Relaxed structures from a DFT study of CHNH2 adsorbed on Si-terminated Mo3Si(110)

They can include metastable forms and reference structures, such as a clean host or a free molecule. Learned potentials proposed many of the starting structures, and made any amorphous part.

A slab (CH3Mo48NSi24), relaxed in rev-vdW-DF2 with the first 32 atoms held:
77
Lattice="11.9807 0 0 -3.9936 11.2955 0 0 0 22.5" pbc="T T F"
Si 5.99 0 6
Si 9.984 1.412 6
Si 1.997 2.824 6
Si 5.99 4.236 6
Si -1.997 5.648 6
Si 1.997 7.06 6
Si 5.99 8.472 6
Si -1.997 9.884 6
Mo 0.499 0.706 6.865
Mo 3.494 0.706 6.865
Mo -0.499 3.53 6.865
Mo 8.486 3.53 6.865
Mo 4.493 6.354 6.865
Mo 7.488 6.354 6.865
Mo 0.499 9.178 6.865
Mo 3.494 9.178 6.865
Mo 7.987 0.706 7.729
Mo 5.99 2.118 7.729
Mo 3.994 3.53 7.729
Mo 1.997 4.942 7.729
Mo 0 6.354 7.729
Mo -1.997 7.766 7.729
Mo 7.987 9.178 7.729
Mo 5.99 10.589 7.729
Mo 1.498 2.118 8.594
Mo 10.483 2.118 8.594
Mo 6.489 4.942 8.594
Mo 9.485 4.942 8.594
Mo 2.496 7.766 8.594
Mo 5.491 7.766 8.594
Mo -1.498 10.589 8.594
Mo 1.498 10.589 8.594
Si 0.014 0.015 9.445
Si 3.98 1.397 9.444
Si 7.999 2.831 9.426
Si 0.002 4.241 9.427
Si 3.992 5.668 9.44
Si 7.981 7.05 9.436
Si 0.01 8.475 9.442
Si 3.992 9.878 9.428
Mo 9.432 0.622 10.32
Mo 6.55 0.792 10.315
Mo 5.428 3.442 10.31
Mo 2.534 3.616 10.318
Mo -1.434 6.43 10.323
Mo -2.539 9.087 10.313
Mo 6.553 9.264 10.317
Mo 1.422 6.27 10.389
Mo 7.971 4.924 11.132
Mo 4.032 7.796 11.148
Mo 2.013 9.195 11.135
Mo 1.997 0.697 11.164
Mo 0.012 2.13 11.174
Mo 9.988 3.528 11.151
Mo 5.999 6.357 11.157
Mo 0.003 10.58 11.174
Mo 4.462 2.06 12.112
Mo 7.539 2.182 12.094
Mo 3.562 5.008 12.072
Mo 8.452 7.706 12.101
Mo 4.456 10.525 12.108
Mo 7.551 10.662 12.104
Mo 0.356 4.799 12.2
Mo -0.388 7.809 12.191
Si 6.043 0.059 12.685
Si 9.944 1.346 12.686
Si 2.071 2.882 12.698
Si 5.953 4.172 12.681
Si 9.939 5.703 12.653
Si 2.119 7.088 12.706
Si 6.061 8.546 12.692
Si -2.021 9.796 12.703
C 0.706 7.045 13.959
N 0.47 5.612 14.303
H -0.406 5.502 14.828
H 0.754 7.713 14.834
H 1.234 5.206 14.859

A slab (CH3Mo48NSi24), relaxed in rev-vdW-DF2 with the first 32 atoms held:
77
Lattice="11.9807 0 0 -3.9936 11.2955 0 0 0 22.5" pbc="T T F"
Si 5.99 0 6
Si 9.984 1.412 6
Si 1.997 2.824 6
Si 5.99 4.236 6
Si -1.997 5.648 6
Si 1.997 7.06 6
Si 5.99 8.472 6
Si -1.997 9.884 6
Mo 0.499 0.706 6.865
Mo 3.494 0.706 6.865
Mo -0.499 3.53 6.865
Mo 8.486 3.53 6.865
Mo 4.493 6.354 6.865
Mo 7.488 6.354 6.865
Mo 0.499 9.178 6.865
Mo 3.494 9.178 6.865
Mo 7.987 0.706 7.729
Mo 5.99 2.118 7.729
Mo 3.994 3.53 7.729
Mo 1.997 4.942 7.729
Mo 0 6.354 7.729
Mo -1.997 7.766 7.729
Mo 7.987 9.178 7.729
Mo 5.99 10.589 7.729
Mo 1.498 2.118 8.594
Mo 10.483 2.118 8.594
Mo 6.489 4.942 8.594
Mo 9.485 4.942 8.594
Mo 2.496 7.766 8.594
Mo 5.491 7.766 8.594
Mo -1.498 10.589 8.594
Mo 1.498 10.589 8.594
Si 0 0.009 9.427
Si 3.986 1.396 9.439
Si 8.001 2.832 9.432
Si -0.003 4.223 9.437
Si 3.996 5.66 9.427
Si 7.983 7.056 9.434
Si 0.009 8.493 9.447
Si 3.995 9.877 9.437
Mo 6.562 0.768 10.312
Mo 5.423 3.442 10.312
Mo 2.549 3.614 10.318
Mo 1.437 6.276 10.32
Mo -1.434 6.441 10.315
Mo -2.568 9.115 10.329
Mo 6.549 9.26 10.322
Mo 9.443 0.609 10.363
Mo 9.989 3.564 11.148
Mo 7.981 4.952 11.15
Mo 5.979 6.341 11.13
Mo 1.997 0.708 11.169
Mo -0.006 2.112 11.17
Mo 3.991 7.777 11.153
Mo 2.01 9.194 11.18
Mo 0.01 10.604 11.165
Mo 7.495 2.225 12.05
Mo 4.446 2.058 12.106
Mo 0.452 4.885 12.104
Mo 3.534 5.015 12.101
Mo 8.427 7.689 12.098
Mo -0.454 7.829 12.111
Mo 7.6 10.691 12.139
Mo 4.531 10.52 12.236
Si 6.064 0.082 12.7
Si 9.892 1.505 12.709
Si 2.04 2.895 12.688
Si 5.925 4.198 12.681
Si -1.953 5.731 12.688
Si 1.954 7.004 12.689
Si 6.037 8.45 12.669
Si -2.017 9.808 12.701
C 9.643 0.137 13.988
N 6.997 10.88 14.291
H 11.576 0.231 14.834
H 6.966 9.977 14.78
H 9.027 0.338 14.878

A slab (CH3Mo48NSi24), relaxed in rev-vdW-DF2 with the first 32 atoms held:
77
Lattice="11.9807 0 0 -3.9936 11.2955 0 0 0 22.5" pbc="T T F"
Si 5.99 0 6
Si 9.984 1.412 6
Si 1.997 2.824 6
Si 5.99 4.236 6
Si -1.997 5.648 6
Si 1.997 7.06 6
Si 5.99 8.472 6
Si -1.997 9.884 6
Mo 0.499 0.706 6.865
Mo 3.494 0.706 6.865
Mo -0.499 3.53 6.865
Mo 8.486 3.53 6.865
Mo 4.493 6.354 6.865
Mo 7.488 6.354 6.865
Mo 0.499 9.178 6.865
Mo 3.494 9.178 6.865
Mo 7.987 0.706 7.729
Mo 5.99 2.118 7.729
Mo 3.994 3.53 7.729
Mo 1.997 4.942 7.729
Mo 0 6.354 7.729
Mo -1.997 7.766 7.729
Mo 7.987 9.178 7.729
Mo 5.99 10.589 7.729
Mo 1.498 2.118 8.594
Mo 10.483 2.118 8.594
Mo 6.489 4.942 8.594
Mo 9.485 4.942 8.594
Mo 2.496 7.766 8.594
Mo 5.491 7.766 8.594
Mo -1.498 10.589 8.594
Mo 1.498 10.589 8.594
Si 0.013 0.009 9.442
Si 3.985 1.401 9.433
Si 7.997 2.837 9.432
Si -0.013 4.225 9.437
Si 3.998 5.663 9.442
Si 7.981 7.044 9.437
Si 0 8.471 9.434
Si 3.986 9.872 9.433
Mo 9.427 0.619 10.317
Mo 6.553 0.796 10.318
Mo 5.429 3.446 10.317
Mo 2.555 3.618 10.316
Mo 1.418 6.291 10.32
Mo -1.438 6.437 10.323
Mo -2.528 9.081 10.32
Mo 6.553 9.263 10.315
Mo 2.002 0.711 11.159
Mo -0.004 2.112 11.16
Mo 9.975 3.522 11.156
Mo 7.982 4.93 11.156
Mo 5.986 6.348 11.16
Mo 3.996 7.772 11.159
Mo 1.999 9.187 11.152
Mo 0.008 10.595 11.152
Mo 4.447 2.055 12.104
Mo 7.539 2.189 12.101
Mo 0.434 4.856 12.071
Mo 3.536 4.998 12.114
Mo 8.428 7.676 12.071
Mo 4.449 10.525 12.103
Mo 7.528 10.647 12.114
Mo -0.372 7.946 12.247
Si 6.038 0.067 12.688
Si 9.939 1.346 12.69
Si 2.037 2.888 12.685
Si 5.944 4.172 12.69
Si -1.944 5.722 12.681
Si 1.974 6.974 12.685
Si 6.037 8.531 12.685
Si -2.07 9.834 12.685
C -0.222 8.156 14.322
H 0.38 9.017 14.658
H -1.275 6.639 15.164
N -0.7 7.467 15.345
H -0.52 7.716 16.316

A slab (CH3Mo48NSi24), relaxed in rev-vdW-DF2 with the first 32 atoms held:
77
Lattice="11.9807 0 0 -3.9936 11.2955 0 0 0 22.5" pbc="T T F"
Si 5.99 0 6
Si 9.984 1.412 6
Si 1.997 2.824 6
Si 5.99 4.236 6
Si -1.997 5.648 6
Si 1.997 7.06 6
Si 5.99 8.472 6
Si -1.997 9.884 6
Mo 0.499 0.706 6.865
Mo 3.494 0.706 6.865
Mo -0.499 3.53 6.865
Mo 8.486 3.53 6.865
Mo 4.493 6.354 6.865
Mo 7.488 6.354 6.865
Mo 0.499 9.178 6.865
Mo 3.494 9.178 6.865
Mo 7.987 0.706 7.729
Mo 5.99 2.118 7.729
Mo 3.994 3.53 7.729
Mo 1.997 4.942 7.729
Mo 0 6.354 7.729
Mo -1.997 7.766 7.729
Mo 7.987 9.178 7.729
Mo 5.99 10.589 7.729
Mo 1.498 2.118 8.594
Mo 10.483 2.118 8.594
Mo 6.489 4.942 8.594
Mo 9.485 4.942 8.594
Mo 2.496 7.766 8.594
Mo 5.491 7.766 8.594
Mo -1.498 10.589 8.594
Mo 1.498 10.589 8.594
Si 0.008 0.012 9.433
Si 3.994 1.412 9.434
Si 7.993 2.839 9.437
Si -0.004 4.221 9.442
Si 4.007 5.659 9.437
Si 7.978 7.046 9.432
Si 0.008 8.482 9.432
Si 3.981 9.875 9.442
Mo 9.421 0.621 10.315
Mo 6.522 0.802 10.32
Mo 5.432 3.446 10.323
Mo 2.576 3.593 10.32
Mo 1.439 6.265 10.316
Mo -1.435 6.437 10.317
Mo -2.559 9.088 10.318
Mo 6.548 9.264 10.317
Mo 1.995 0.698 11.153
Mo -0.002 2.111 11.159
Mo 9.989 3.535 11.159
Mo 7.992 4.954 11.155
Mo 6 6.362 11.156
Mo 3.998 7.771 11.16
Mo 1.991 9.172 11.159
Mo -0.008 10.584 11.151
Mo 7.548 2.209 12.07
Mo 0.459 4.885 12.114
Mo 3.56 5.026 12.072
Mo 8.436 7.694 12.101
Mo -0.453 7.828 12.103
Mo 4.454 10.532 12.115
Mo 7.532 10.653 12.103
Mo 4.368 1.937 12.247
Si 6.064 0.048 12.684
Si 9.938 1.353 12.685
Si 2.021 2.909 12.686
Si 5.939 4.162 12.681
Si -1.95 5.712 12.689
Si 1.957 6.995 12.685
Si 6.035 8.537 12.69
Si -2.044 9.816 12.688
C 4.251 1.71 14.323
H 3.635 0.859 14.663
H 5.357 3.192 15.159
N 4.762 2.378 15.343
H 4.602 2.119 16.314
